Relaxed surfaces of Ba6Bi3O (Cmc21)

Miller indices refer to the conventional cell with roughly a = 13.7 Å, b = 17.0 Å, c = 8.2 Å. A slab's termination, or an adsorbate's site, needn't be the most stable one. Unless it was free, the lattice is the bulk crystal's, which may come from another functional.

A (221) slab (24 Ba, 12 Bi and 4 O atoms, net moment 1.2 μB), relaxed in RPBE with the first 15 atoms held:
40
Lattice="11.0354 0 0 2.332 19.6471 0 0 0 23.7892" pbc="T T F"
Ba 12.664 15.913 9.997
Bi 10.403 18.941 10.375
Ba 5.557 11.305 10.497
Bi 10.901 3.979 10.72
O 10.83 14.305 10.711
Ba 8.647 15.683 10.65
Ba 4.721 0.829 10.831
Ba 0.703 0.321 11.302
Ba 7.811 5.812 11.382
Ba 2.852 5.162 12.408
Ba 2.21 9.4 12.738
Ba 5.087 14.528 13.068
Ba 8.281 9.452 13.318
Ba 11.158 13.975 13.251
Bi 2.466 16.832 13.585
Ba 5.078 18.084 8.005
Ba 2.221 2.679 8.249
Ba 5.153 7.469 8.268
Ba 8.381 2.297 8.718
Ba 11.064 7.129 8.749
Bi 2.5 9.53 9.237
O 2.608 0.465 9.403
Bi 5.259 4.157 9.478
Bi 5.231 14.94 9.539
Bi 8.177 8.968 9.618
Ba 10.611 11.853 9.77
Bi 2.945 1.85 13.914
Ba 10.474 18.73 13.987
O 2.542 7.213 14.109
Bi 5.203 11.004 14.136
Ba 10.092 2.931 14.31
Bi 8.087 15.947 14.404
O 8.17 1.53 14.698
Bi 7.947 5.974 14.927
Bi 10.914 10.862 15.005
Ba 5.291 18.215 15.062
Ba 6.222 2.78 15.259
Ba 4.66 7.662 15.457
Ba 11.472 7.313 15.595
Ba 7.905 12.706 15.839

A (221) slab (24 Ba, 12 Bi and 4 O atoms), relaxed in RPBE with the first 21 atoms held:
40
Lattice="11.0354 0 0 2.332 19.6471 0 0 0 23.7892" pbc="T T F"
Ba 5.074 18.083 6.754
Ba 2.221 2.677 6.999
Ba 5.152 7.468 7.018
Ba 8.38 2.296 7.469
Ba 11.061 7.128 7.498
Bi 2.498 9.526 7.987
O 2.608 0.462 8.153
Bi 5.258 4.158 8.23
Bi 5.232 14.94 8.289
Bi 8.177 8.968 8.368
Ba 10.611 11.853 8.521
Ba 12.664 15.913 8.747
Bi 10.403 18.941 9.125
Ba 5.557 11.305 9.247
Ba 8.647 15.683 9.4
Bi 10.901 3.979 9.47
O 10.83 14.305 9.461
Ba 4.721 0.829 9.581
Ba 0.703 0.321 10.052
Ba 7.811 5.812 10.132
Ba 2.852 5.162 11.158
Ba 2.412 9.547 11.543
Ba 4.963 14.618 11.818
Ba 8.231 9.225 11.985
Ba 11.216 14.3 12.164
Bi 2.504 17.06 12.288
Bi 3.025 1.88 12.677
Ba 10.433 18.841 12.719
O 2.551 7.301 12.896
Bi 5.337 11.101 12.888
Ba 10.19 2.952 13.092
Bi 8.048 15.971 13.114
O 8.212 1.595 13.447
Bi 10.825 11.015 13.37
Bi 8.193 5.969 13.729
Ba 5.34 18.296 13.865
Ba 6.293 2.891 13.994
Ba 4.783 7.592 14.072
Ba 11.567 7.455 14.363
Ba 7.941 12.717 14.558

A (221) slab with H added as an adsorbate (24 Ba, 12 Bi, 1 H and 4 O atoms, net moment 0.1 μB), relaxed in RPBE with the first 21 atoms held:
41
Lattice="11.0354 0 0 2.332 19.6471 0 0 0 23.7892" pbc="T T F"
Ba 5.074 18.083 6.754
Ba 2.221 2.677 6.999
Ba 5.152 7.468 7.018
Ba 8.38 2.296 7.469
Ba 11.061 7.128 7.498
Bi 2.498 9.526 7.987
O 2.608 0.462 8.153
Bi 5.258 4.158 8.23
Bi 5.232 14.94 8.289
Bi 8.177 8.968 8.368
Ba 10.611 11.853 8.521
Ba 12.664 15.913 8.747
Bi 10.403 18.941 9.125
Ba 5.557 11.305 9.247
Ba 8.647 15.683 9.4
Bi 10.901 3.979 9.47
O 10.83 14.305 9.461
Ba 4.721 0.829 9.581
Ba 0.703 0.321 10.052
Ba 7.811 5.812 10.132
Ba 2.852 5.162 11.158
Ba 2.385 9.532 11.539
Ba 4.956 14.6 11.81
Ba 8.264 9.215 12.044
Ba 11.212 14.275 12.16
Bi 2.504 17.042 12.282
Bi 2.966 1.903 12.703
Ba 10.432 18.802 12.718
O 2.593 7.268 12.796
Bi 5.339 11.055 12.857
Ba 10.11 2.953 13.048
Bi 8.037 15.958 13.116
O 8.18 1.557 13.445
Bi 10.843 11.008 13.437
Bi 7.996 5.943 13.713
Ba 5.327 18.292 13.862
Ba 6.248 2.812 14.031
Ba 4.621 7.659 14.331
Ba 11.662 7.454 14.431
Ba 7.93 12.706 14.557
H 2.665 7.338 15.906

A (221) slab with H added as an adsorbate (24 Ba, 12 Bi, 1 H and 4 O atoms, net moment 1.2 μB), relaxed in RPBE with the first 22 atoms held:
41
Lattice="11.0354 0 0 2.332 19.6471 0 0 0 23.7892" pbc="T T F"
Ba 7.904 12.707 6.7
Ba 11.473 7.313 6.944
Ba 4.66 7.661 7.083
Ba 6.222 2.78 7.282
Bi 10.914 10.862 7.535
Ba 5.29 18.216 7.478
Bi 7.946 5.973 7.612
O 8.17 1.53 7.842
Bi 8.086 15.948 8.136
Ba 10.092 2.931 8.23
O 2.542 7.213 8.43
Bi 5.203 11.003 8.404
Bi 2.945 1.851 8.625
Ba 10.474 18.73 8.552
Bi 2.466 16.832 8.954
Ba 8.281 9.452 9.221
Ba 11.158 13.975 9.288
Ba 5.087 14.528 9.471
Ba 2.21 9.4 9.801
Ba 2.852 5.162 10.132
Ba 0.703 0.321 11.237
Ba 7.811 5.812 11.158
Ba 4.86 0.967 11.505
O 10.73 14.089 11.793
Ba 8.642 15.73 11.864
Bi 10.86 4.043 11.956
Bi 10.299 18.881 12.245
Ba 5.374 11.425 12.395
Ba 12.825 16.029 12.402
Bi 8.121 9.071 12.901
Ba 10.663 11.878 12.891
O 2.815 0.618 12.978
Bi 5.325 14.897 13.011
Bi 5.338 4.208 13.066
H 3.001 18.148 13.112
Bi 2.468 9.513 13.356
Ba 10.99 7.196 13.806
Ba 8.385 2.257 13.855
Ba 2.342 2.706 14.221
Ba 5.156 7.478 14.286
Ba 5.111 18.169 14.32

A (221) slab with OH added as an adsorbate (24 Ba, 12 Bi, 1 H and 5 O atoms, net moment 0.2 μB), relaxed in RPBE with the first 21 atoms held:
42
Lattice="11.0354 0 0 2.332 19.6471 0 0 0 23.7892" pbc="T T F"
Ba 5.074 18.083 6.754
Ba 2.221 2.677 6.999
Ba 5.152 7.468 7.018
Ba 8.38 2.296 7.469
Ba 11.061 7.128 7.498
Bi 2.498 9.526 7.987
O 2.608 0.462 8.153
Bi 5.258 4.158 8.23
Bi 5.232 14.94 8.289
Bi 8.177 8.968 8.368
Ba 10.611 11.853 8.521
Ba 12.664 15.913 8.747
Bi 10.403 18.941 9.125
Ba 5.557 11.305 9.247
Ba 8.647 15.683 9.4
Bi 10.901 3.979 9.47
O 10.83 14.305 9.461
Ba 4.721 0.829 9.581
Ba 0.703 0.321 10.052
Ba 7.811 5.812 10.132
Ba 2.852 5.162 11.158
Ba 2.377 9.522 11.535
Ba 4.953 14.601 11.811
Ba 8.238 9.216 12.045
Ba 11.217 14.274 12.165
Bi 2.503 17.044 12.279
Bi 2.953 1.903 12.698
Ba 10.429 18.805 12.721
O 2.584 7.266 12.776
Bi 5.322 11.068 12.86
Ba 10.105 2.954 13.056
Bi 8.033 15.964 13.117
O 8.175 1.557 13.447
Bi 10.818 11.013 13.403
Bi 7.987 5.939 13.719
Ba 5.324 18.297 13.859
Ba 6.237 2.812 14.02
Ba 4.589 7.65 14.344
Ba 11.652 7.461 14.428
Ba 7.925 12.71 14.545
O 2.634 7.476 15.97
H 2.66 7.58 16.933

A (221) slab with OH added as an adsorbate (24 Ba, 12 Bi, 1 H and 5 O atoms, net moment 1.2 μB), relaxed in RPBE with the first 22 atoms held:
42
Lattice="11.0354 0 0 2.332 19.6471 0 0 0 23.7892" pbc="T T F"
Ba 7.904 12.707 6.7
Ba 11.473 7.313 6.944
Ba 4.66 7.661 7.083
Ba 6.222 2.78 7.282
Bi 10.914 10.862 7.535
Ba 5.29 18.216 7.478
Bi 7.946 5.973 7.612
O 8.17 1.53 7.842
Bi 8.086 15.948 8.136
Ba 10.092 2.931 8.23
O 2.542 7.213 8.43
Bi 5.203 11.003 8.404
Bi 2.945 1.851 8.625
Ba 10.474 18.73 8.552
Bi 2.466 16.832 8.954
Ba 8.281 9.452 9.221
Ba 11.158 13.975 9.288
Ba 5.087 14.528 9.471
Ba 2.21 9.4 9.801
Ba 2.852 5.162 10.132
Ba 0.703 0.321 11.237
Ba 7.811 5.812 11.158
Ba 4.831 0.96 11.525
O 10.734 14.076 11.794
Bi 10.854 4.043 11.948
Ba 8.673 15.754 11.875
Bi 10.29 18.933 12.258
Ba 5.375 11.431 12.397
Ba 12.875 15.907 12.404
Bi 8.111 9.067 12.898
Ba 10.636 11.861 12.889
O 2.789 0.635 12.984
Bi 5.303 4.235 13.043
Bi 5.376 14.904 13.004
Bi 2.456 9.526 13.358
O 2.7 18.16 13.413
H 12.862 18.558 13.625
Ba 10.983 7.193 13.823
Ba 8.339 2.325 13.859
Ba 2.326 2.728 14.222
Ba 5.148 7.492 14.294
Ba 4.985 18.181 14.356

A (221) slab with N added as an adsorbate (24 Ba, 12 Bi, 1 N and 4 O atoms, net moment 0.5 μB), relaxed in RPBE with the first 22 atoms held:
41
Lattice="11.0354 0 0 2.332 19.6471 0 0 0 23.7892" pbc="T T F"
Ba 7.904 12.707 6.7
Ba 11.473 7.313 6.944
Ba 4.66 7.661 7.083
Ba 6.222 2.78 7.282
Bi 10.914 10.862 7.535
Ba 5.29 18.216 7.478
Bi 7.946 5.973 7.612
O 8.17 1.53 7.842
Bi 8.086 15.948 8.136
Ba 10.092 2.931 8.23
O 2.542 7.213 8.43
Bi 5.203 11.003 8.404
Bi 2.945 1.851 8.625
Ba 10.474 18.73 8.552
Bi 2.466 16.832 8.954
Ba 8.281 9.452 9.221
Ba 11.158 13.975 9.288
Ba 5.087 14.528 9.471
Ba 2.21 9.4 9.801
Ba 2.852 5.162 10.132
Ba 0.703 0.321 11.237
Ba 7.811 5.812 11.158
Ba 5.41 1.294 11.716
O 10.791 14.126 11.802
Bi 10.819 4.091 11.869
Ba 8.578 15.753 11.858
Bi 10.475 18.653 12.117
Ba 5.391 11.554 12.406
Ba 12.739 15.915 12.378
Bi 5.047 4.716 12.905
Bi 8.213 9.21 12.859
Ba 10.67 11.924 12.982
Bi 5.221 15.009 13.004
O 3.871 0.717 13.373
Bi 2.444 9.747 13.365
Ba 11.084 7.232 13.641
N 0.79 0.403 13.807
Ba 2.387 2.543 14.036
Ba 9.629 1.188 14.306
Ba 5.194 7.753 14.253
Ba 5.056 18.491 14.353

A (221) slab with N added as an adsorbate (24 Ba, 12 Bi, 1 N and 4 O atoms, net moment 0.5 μB), relaxed in RPBE with the first 22 atoms held:
41
Lattice="11.0354 0 0 2.332 19.6471 0 0 0 23.7892" pbc="T T F"
Ba 7.904 12.707 6.7
Ba 11.473 7.313 6.944
Ba 4.66 7.661 7.083
Ba 6.222 2.78 7.282
Bi 10.914 10.862 7.535
Ba 5.29 18.216 7.478
Bi 7.946 5.973 7.612
O 8.17 1.53 7.842
Bi 8.086 15.948 8.136
Ba 10.092 2.931 8.23
O 2.542 7.213 8.43
Bi 5.203 11.003 8.404
Bi 2.945 1.851 8.625
Ba 10.474 18.73 8.552
Bi 2.466 16.832 8.954
Ba 8.281 9.452 9.221
Ba 11.158 13.975 9.288
Ba 5.087 14.528 9.471
Ba 2.21 9.4 9.801
Ba 2.852 5.162 10.132
Ba 0.703 0.321 11.237
Ba 7.811 5.812 11.158
Ba 4.809 1.052 11.6
Bi 10.883 4.145 11.761
O 10.875 14.067 11.811
Ba 8.594 15.613 11.824
Ba 5.401 11.481 12.418
Ba 12.727 15.876 12.415
Bi 10.229 18.689 12.388
O 2.582 0.336 12.71
Bi 5.128 4.503 12.902
Bi 8.212 9.158 12.875
Ba 10.733 11.836 12.97
Bi 5.244 14.93 12.999
Bi 2.478 9.606 13.365
Ba 11.074 7.121 13.64
Ba 5.216 7.619 14.221
Ba 6.208 18.41 14.317
Ba 2.751 2.373 14.408
N 4.732 1.009 14.779
Ba 6.934 1.768 14.758

A (110) slab with Ba10BiO3 beyond the crystal's formula (28 Ba, 10 Bi and 6 O atoms, net moment 5.3 μB), relaxed in r2SCAN+rVV10:
44
Lattice="8.0263 0 0 0 10.7534 0 0 0 40.7325" pbc="T T F"
Ba 0.44 6.068 8.774
Ba 7.321 9.981 9.461
O 0.095 7.867 10.137
Ba 3.424 0.201 10.893
Ba 4.271 4.341 10.981
O 3.142 2.383 11.987
Ba 0.602 2.775 12.146
Ba 0.524 7.584 12.568
Bi 6.577 10.644 12.833
Bi 6.334 4.921 13.826
Ba 4.54 7.987 13.904
Ba 4.246 2.091 14.239
Ba 0.267 10.73 16.045
Ba 0.52 5.018 16.522
Bi 2.325 7.969 16.574
Ba 4.565 5.315 16.969
Bi 2.638 2.396 17.409
Ba 4.578 10.259 18.121
O 7.127 10.535 18.337
Ba 0.132 8.423 19.294
Bi 6.731 5.101 19.606
Ba 0.005 1.624 19.779
Ba 4.018 2.904 20.954
Bi 2.718 10.18 21.126
Ba 4.145 6.858 21.439
O 3.114 4.745 22.395
Ba 0.565 5.022 22.612
Bi 6.652 2.132 23.323
Ba 0.552 9.966 23.764
Bi 6.338 7.312 24.158
Ba 4.533 10.263 24.21
Ba 4.281 4.551 24.687
Ba 0.232 2.436 26.493
Ba 0.526 7.294 26.829
Bi 2.321 10.36 26.906
Bi 2.564 4.637 27.9
Ba 4.537 7.697 28.165
Ba 4.615 1.753 28.586
O 7.155 2.144 28.746
Ba 0.258 0.187 29.752
Ba 7.438 4.326 29.839
O 4.108 7.414 30.595
Ba 3.308 5.3 31.271
Ba 4.453 9.213 31.958

A (110) slab with Ba22Bi2O6 beyond the crystal's formula (58 Ba, 20 Bi and 12 O atoms, net moment 9.2 μB), relaxed in r2SCAN+rVV10:
90
Lattice="10.7534 0 0 0 16.0526 0 0 0 41.2945" pbc="T T F"
Ba 7.731 3.019 8.246
O 8.358 0.769 8.571
Ba 6.824 15.077 8.895
Ba 5.884 7.498 9.133
Ba 10.661 0.51 9.275
Ba 9.701 8.793 9.759
O 7.649 8.004 10.529
Ba 0.203 4.458 11.08
Ba 4.3 3.627 11.271
Ba 4.259 11.699 11.281
Ba 0.126 12.758 11.385
O 2.344 4.78 12.281
O 2.396 12.925 12.353
Ba 3.086 15.367 12.437
Ba 2.583 7.325 12.498
Bi 10.71 1.109 12.811
Ba 7.54 7.375 12.891
Bi 10.559 9.536 13.109
Ba 7.558 15.429 13.353
Ba 8.118 3.325 14.087
Bi 4.813 9.571 14.092
Ba 7.818 11.432 14.057
Bi 4.939 1.759 14.217
Ba 1.948 3.619 14.483
Ba 2.095 11.78 14.577
Ba 10.706 7.741 16.266
Ba 0.056 15.761 16.299
Bi 7.955 5.661 16.687
Bi 7.975 13.71 16.684
Ba 4.97 7.454 16.824
Ba 4.941 15.489 16.865
Ba 5.296 11.47 17.206
Ba 5.336 3.433 17.298
Bi 2.35 5.313 17.633
Bi 2.354 13.35 17.763
Ba 10.2 3.387 18.374
Ba 10.177 11.436 18.374
O 10.541 0.849 18.593
O 10.477 8.885 18.578
Ba 8.397 15.842 19.438
Ba 8.362 7.814 19.495
Bi 5.043 9.297 19.845
Bi 5.116 1.245 19.941
Ba 1.568 7.991 20.005
Ba 1.583 15.998 20.092
Ba 2.878 3.936 21.21
Ba 2.856 12.033 21.285
Bi 10.132 5.258 21.383
Bi 10.058 13.322 21.398
Ba 6.803 11.805 21.733
Ba 6.821 3.8 21.779
O 4.705 4.86 22.692
O 4.738 12.882 22.701
Ba 4.911 7.433 22.834
Ba 5.08 15.411 22.944
Bi 2.118 1.209 23.628
Bi 2.117 9.459 23.616
Ba 10.02 7.456 24.007
Ba 9.816 15.505 24.052
Ba 10.343 3.409 24.425
Bi 7.264 9.518 24.393
Ba 10.145 11.482 24.485
Bi 7.245 1.816 24.632
Ba 4.356 3.708 24.965
Ba 4.639 11.76 25.044
Ba 2.416 7.735 26.683
Ba 2.417 15.679 26.863
Bi 10.336 5.616 27.108
Bi 10.201 13.756 27.138
Ba 7.042 15.392 27.133
Ba 7.413 7.605 27.302
Ba 7.647 3.342 27.973
Bi 4.716 5.502 28.114
Bi 4.639 13.217 28.537
Ba 1.622 11.432 28.651
Ba 7.902 11.476 28.742
Ba 1.75 3.321 28.77
O 2.151 8.962 28.862
O 1.912 0.762 29.098
Ba 4.355 8.802 29.899
Ba 10.488 15.932 29.893
Ba 0.324 7.704 29.973
Ba 3.917 0.266 30.405
O 7.954 12.184 31.098
Ba 5.032 4.801 31.573
Ba 5.808 12.621 31.91
O 7.247 5.381 32.439
Ba 9.819 11.831 32.416
Ba 9.044 3.916 32.485
Ba 7.378 7.757 32.727

A (110) slab with Ba6O2 beyond the crystal's formula (18 Ba, 6 Bi and 4 O atoms, net moment 3.8 μB), relaxed in r2SCAN+rVV10:
28
Lattice="8.0263 0 0 0 10.7534 0 0 0 30.7821" pbc="T T F"
Ba 4.69 7.739 8
O 6.925 7.64 8.727
Ba 0.277 5.711 8.88
Ba 7.798 9.68 9.683
Bi 2.581 7.681 10.764
Ba 3.75 0.416 11.035
Ba 4.242 4.517 11.248
O 3.238 2.506 12.286
Ba 0.744 2.763 12.64
Bi 6.679 10.627 13.001
Ba 0.597 7.679 13.627
Ba 4.466 8.068 13.916
Bi 6.38 5.061 13.954
Ba 4.395 2.172 14.538
Ba 0.382 0.092 16.244
Bi 2.367 7.956 16.828
Ba 0.453 4.949 16.866
Ba 4.61 5.338 17.155
Bi 2.666 2.391 17.781
Ba 4.757 10.254 18.142
O 7.251 10.512 18.496
Ba 0.229 8.5 19.534
Ba 7.763 1.848 19.747
Bi 6.594 5.336 20.018
Ba 3.785 3.337 21.099
Ba 4.29 7.306 21.902
O 2.911 5.377 22.055
Ba 0.676 5.278 22.782

A (110) slab with Ba18BiO5 beyond the crystal's formula (60 Ba, 22 Bi and 12 O atoms, net moment 10.5 μB), relaxed in r2SCAN+rVV10:
94
Lattice="10.7534 0 0 0 16.0526 0 0 0 41.2945" pbc="T T F"
Ba 7.65 3.308 7.917
Ba 7.699 11.476 8.553
O 7.428 1.102 8.739
O 7.847 9.141 8.745
Ba 5.377 15.999 8.759
Ba 5.938 7.744 8.932
Ba 9.542 0.279 9.565
Ba 9.918 8.29 9.655
Ba 0.727 4.012 10.618
Bi 8.11 5.373 10.652
Ba 0.306 12.38 11.158
Ba 4.698 3.992 11.356
Ba 4.453 11.85 11.484
O 2.45 4.81 12.216
O 2.385 12.914 12.342
Ba 2.755 7.356 12.498
Ba 2.798 15.426 12.518
Bi 10.563 1.298 12.976
Bi 10.574 9.341 13.046
Ba 7.524 15.277 13.283
Ba 7.427 7.514 13.41
Ba 8.06 3.54 13.744
Bi 5.045 1.669 14.077
Ba 7.917 11.397 14.114
Bi 4.72 9.695 14.306
Ba 2.12 3.698 14.419
Ba 1.973 11.816 14.586
Ba 0.15 7.867 16.346
Ba 0.09 15.813 16.303
Bi 8.155 5.656 16.547
Bi 8.007 13.834 16.635
Ba 4.915 15.497 16.791
Ba 5.037 7.459 16.907
Ba 5.379 3.539 17.12
Ba 5.363 11.524 17.303
Bi 2.39 5.347 17.658
Bi 2.352 13.37 17.766
Ba 10.257 3.477 18.412
Ba 10.15 11.467 18.402
O 10.503 0.913 18.557
O 10.572 8.944 18.642
Ba 8.427 7.826 19.398
Ba 8.421 15.85 19.489
Bi 5.187 1.361 19.789
Ba 1.615 0.026 20.042
Bi 5.163 9.32 19.956
Ba 1.619 8.022 20.121
Ba 2.942 4.045 21.184
Ba 2.863 12.007 21.23
Bi 10.13 5.361 21.418
Bi 10.102 13.331 21.39
Ba 6.874 3.845 21.798
Ba 6.836 11.819 21.937
O 4.752 4.916 22.69
O 4.686 12.95 22.671
Ba 5.09 15.486 22.8
Ba 5.054 7.461 22.955
Bi 2.187 1.361 23.502
Bi 2.11 9.301 23.657
Ba 9.979 15.525 24.03
Ba 9.808 7.505 24.136
Ba 10.334 3.471 24.438
Ba 10.246 11.435 24.415
Bi 7.272 1.692 24.572
Bi 7.111 9.734 24.807
Ba 4.487 3.774 24.96
Ba 4.332 11.878 24.972
Ba 2.592 15.814 26.685
Ba 2.413 7.673 26.878
Bi 10.604 13.669 27
Bi 10.261 5.668 27.193
Ba 7.386 15.375 27.153
Ba 7.196 7.48 27.497
Ba 7.757 3.229 27.911
Ba 7.86 11.507 27.934
Bi 4.695 5.243 28.349
Bi 4.721 13.346 28.269
Ba 1.71 3.353 28.743
Ba 1.796 11.333 28.825
O 2.167 0.851 28.921
O 2.074 8.785 29.084
Ba 0.113 15.823 29.804
Ba 10.565 7.971 29.919
Ba 4.261 0.355 30.099
Bi 7.138 9.324 30.632
Ba 3.784 7.956 30.686
Ba 5.345 12.26 31.65
Ba 5.792 4.248 31.72
Ba 9.327 11.696 32.364
Ba 9.94 3.928 32.533
O 7.423 13.101 32.548
O 7.894 5.084 32.565
Ba 7.597 15.437 32.719
Ba 7.644 7.287 33.383

A (110) slab with Ba12BiO3 beyond the crystal's formula (30 Ba, 10 Bi and 6 O atoms, net moment 5.3 μB), relaxed in r2SCAN+rVV10:
46
Lattice="8.0263 0 0 0 10.7534 0 0 0 41.2945" pbc="T T F"
Ba 4.441 7.783 8.302
O 6.743 7.699 8.845
Ba 7.963 5.674 8.856
Ba 7.686 9.807 9.54
Ba 3.789 0.494 11.018
Ba 4.074 4.675 11.465
O 3.23 2.514 12.308
Ba 0.702 2.814 12.571
Bi 6.79 10.603 12.956
Ba 0.783 7.565 13.318
Bi 6.423 4.979 14.131
Ba 4.696 8.088 14.15
Ba 4.385 2.096 14.514
Ba 0.276 0.082 16.331
Bi 2.327 8.044 16.711
Ba 0.588 4.991 16.856
Ba 4.587 5.393 17.216
Bi 2.738 2.396 17.685
Ba 4.627 10.236 18.411
O 7.17 10.577 18.625
Ba 0.194 8.436 19.487
Bi 6.75 5.145 19.891
Ba 0.069 1.636 20.083
Ba 4.083 2.891 21.212
Bi 2.737 10.136 21.403
Ba 4.208 6.845 21.807
O 3.157 4.704 22.67
Ba 0.614 5.044 22.883
Bi 6.751 2.131 23.61
Ba 0.574 9.888 24.079
Ba 4.601 10.29 24.438
Bi 6.34 7.237 24.583
Ba 4.289 4.446 24.963
Ba 0.372 2.432 26.781
Ba 0.683 7.193 27.145
Bi 2.41 10.302 27.164
Ba 4.797 7.715 27.976
Bi 2.776 4.678 28.339
Ba 4.715 1.714 28.723
O 7.243 2.014 28.987
Ba 0.061 10.606 29.83
Ba 7.802 4.034 30.277
Ba 3.673 5.474 31.755
O 2.73 7.581 32.45
Ba 3.95 9.607 32.439
Ba 0.428 7.498 32.993

A (110) slab with Ba22Bi2O6 beyond the crystal's formula (58 Ba, 20 Bi and 12 O atoms, net moment 14.4 μB), relaxed in r2SCAN+rVV10:
90
Lattice="10.7534 0 0 0 16.0526 0 0 0 41.2945" pbc="T T F"
Ba 8.433 4.894 9.118
O 9.694 2.968 9.397
Ba 6.872 12.377 9.461
O 7.481 10.119 9.662
Ba 8.646 0.913 9.815
Ba 9.727 9.331 9.755
Ba 5.723 8.507 9.955
Ba 1.172 3.235 10.397
Ba 2.806 11.094 10.952
Ba 4.887 3.857 11.677
Ba 10.562 13.26 11.92
O 2.566 4.477 12.228
Ba 3.328 15.237 12.181
Ba 2.01 6.914 12.342
O 2.237 13.002 12.406
Bi 0.011 0.664 12.744
Bi 10.577 9.765 13.206
Ba 7.971 7.177 13.341
Bi 4.746 9.065 13.459
Ba 7.408 15.323 13.56
Ba 8.373 3.089 14.017
Ba 7.477 11.241 14.043
Bi 4.898 1.59 14.326
Ba 1.888 3.416 14.413
Ba 2.49 11.703 14.564
Ba 0.093 7.681 16.283
Ba 0.188 15.678 16.344
Bi 8.006 5.512 16.539
Bi 8.078 13.605 16.607
Ba 4.991 7.432 16.655
Ba 4.951 15.312 16.932
Ba 5.371 3.345 17.288
Ba 5.464 11.365 17.418
Bi 2.428 5.245 17.55
Bi 2.421 13.118 17.807
Ba 10.276 3.239 18.296
Ba 10.199 11.28 18.295
O 10.544 8.742 18.556
O 10.585 0.685 18.653
Ba 8.374 7.642 19.321
Ba 8.453 15.654 19.485
Bi 5.171 1.114 19.93
Bi 5.122 9.088 19.915
Ba 1.602 7.849 20.035
Ba 1.639 15.814 20.116
Ba 2.91 3.85 21.132
Bi 10.097 5.175 21.273
Ba 2.859 11.817 21.344
Bi 10.073 13.067 21.389
Ba 6.856 3.636 21.822
Ba 6.88 11.558 21.948
O 4.712 4.707 22.623
O 4.779 12.697 22.718
Ba 5.031 7.256 22.971
Ba 5.054 15.238 22.959
Bi 2.134 1.172 23.494
Bi 2.114 9.149 23.733
Ba 9.864 7.359 23.961
Ba 9.992 15.22 24.01
Ba 10.327 3.299 24.279
Bi 7.304 1.432 24.56
Ba 10.378 11.412 24.669
Bi 7.254 9.542 24.794
Ba 4.408 3.568 24.905
Ba 4.372 11.717 25.017
Ba 2.116 15.627 26.67
Bi 10.342 5.595 26.938
Ba 2.617 7.38 26.866
Ba 6.922 7.089 27.286
Ba 7.765 15.238 27.269
Ba 7.838 3.237 27.593
Bi 10.489 13.069 27.897
Ba 7.32 11.169 27.982
Bi 4.722 13.731 28.185
Bi 4.511 4.628 28.485
O 2.3 0.905 28.849
Ba 1.184 3.127 28.998
Ba 2.493 10.883 28.959
O 1.95 8.443 29.051
Ba 4.693 1.181 29.447
Ba 10.394 7.811 29.627
Ba 1.677 15.049 30.276
Ba 3.357 7.175 30.864
Ba 6.64 4.857 31.417
Ba 9.545 12.467 31.405
Ba 5.535 13.278 31.632
O 7.781 14.072 31.746
Ba 8.404 0.269 31.895
O 5.59 6.906 31.855
Ba 6.847 8.828 32.187

A (110) slab with Ba14BiO5 beyond the crystal's formula (56 Ba, 22 Bi and 12 O atoms, net moment 5.8 μB), relaxed in r2SCAN+rVV10:
90
Lattice="10.7534 0 0 0 16.0526 0 0 0 41.2945" pbc="T T F"
Ba 8.114 4.107 8.18
Ba 4.909 7.857 8.57
O 9.937 3.341 9.379
O 6.372 9.438 9.455
Ba 10.185 1.061 9.822
Ba 8.568 8.553 9.766
Ba 5.724 11.318 10.768
Ba 0.945 11.458 10.799
Bi 6.634 5.63 10.898
Ba 3.949 3.218 11.044
Ba 0.06 4.939 11.093
O 2.381 4.712 12.173
Ba 3.329 7.076 12.427
Ba 2.27 15.038 12.591
O 1.596 12.716 12.662
Bi 0.015 8.506 12.786
Bi 10.314 1.48 13.285
Ba 7.444 15.33 13.264
Ba 7.463 3.468 13.738
Ba 7.56 7.354 13.775
Bi 5.232 9.867 14.008
Bi 4.615 1.368 14.108
Ba 8.634 11.222 14.115
Ba 1.983 3.77 14.453
Ba 2.089 11.293 14.564
Ba 0.011 7.734 16.404
Ba 0.189 15.736 16.367
Bi 8.016 13.808 16.471
Bi 7.99 5.411 16.729
Ba 4.958 7.421 16.818
Ba 4.905 15.415 16.927
Ba 5.169 3.386 17.168
Ba 5.529 11.4 17.185
Bi 2.429 13.195 17.645
Bi 2.333 5.318 17.756
Ba 10.18 11.334 18.315
Ba 10.25 3.342 18.446
O 10.512 0.772 18.604
O 10.495 8.82 18.728
Ba 8.4 15.714 19.439
Ba 8.378 7.702 19.486
Bi 5.152 1.242 19.895
Bi 5.146 9.235 19.877
Ba 1.595 7.957 20.131
Ba 1.596 15.911 20.119
Ba 2.927 11.936 21.14
Ba 2.905 3.908 21.204
Bi 10.101 13.259 21.355
Bi 10.125 5.247 21.468
Ba 6.866 3.708 21.795
Ba 6.882 11.693 21.871
O 4.756 12.831 22.568
O 4.764 4.804 22.687
Ba 5.005 7.373 22.897
Ba 5.094 15.349 22.949
Bi 2.099 1.159 23.591
Bi 2.168 9.352 23.595
Ba 9.767 15.445 24.049
Ba 10.075 7.414 24.163
Ba 10.377 3.366 24.43
Ba 10.291 11.456 24.437
Bi 7.256 9.438 24.613
Bi 7.25 1.785 24.781
Ba 4.346 3.689 24.916
Ba 4.469 11.78 24.906
Ba 2.434 15.372 26.744
Ba 2.523 7.781 26.862
Ba 6.727 15.236 27.104
Bi 10.596 5.434 27.225
Bi 10.085 13.851 27.192
Ba 7.71 11.397 27.518
Ba 7.768 7.531 27.619
Bi 4.955 5.503 27.971
Ba 7.818 3.294 28.062
Bi 4.519 12.625 28.504
O 2.825 0.729 28.685
Ba 2.204 3.066 28.727
Ba 1.203 11.143 28.829
O 2.136 8.782 29.12
Ba 4.426 9.094 30.233
Ba 0.557 7.319 30.277
Bi 8.68 9.738 30.408
Ba 9.758 15.352 30.415
Ba 3.709 15.61 30.492
Ba 5.093 5.18 31.443
Ba 6.792 12.677 31.475
O 8.994 13.541 31.773
O 5.333 7.471 31.886
Ba 10.418 11.956 32.715
Ba 7.157 8.227 33.103
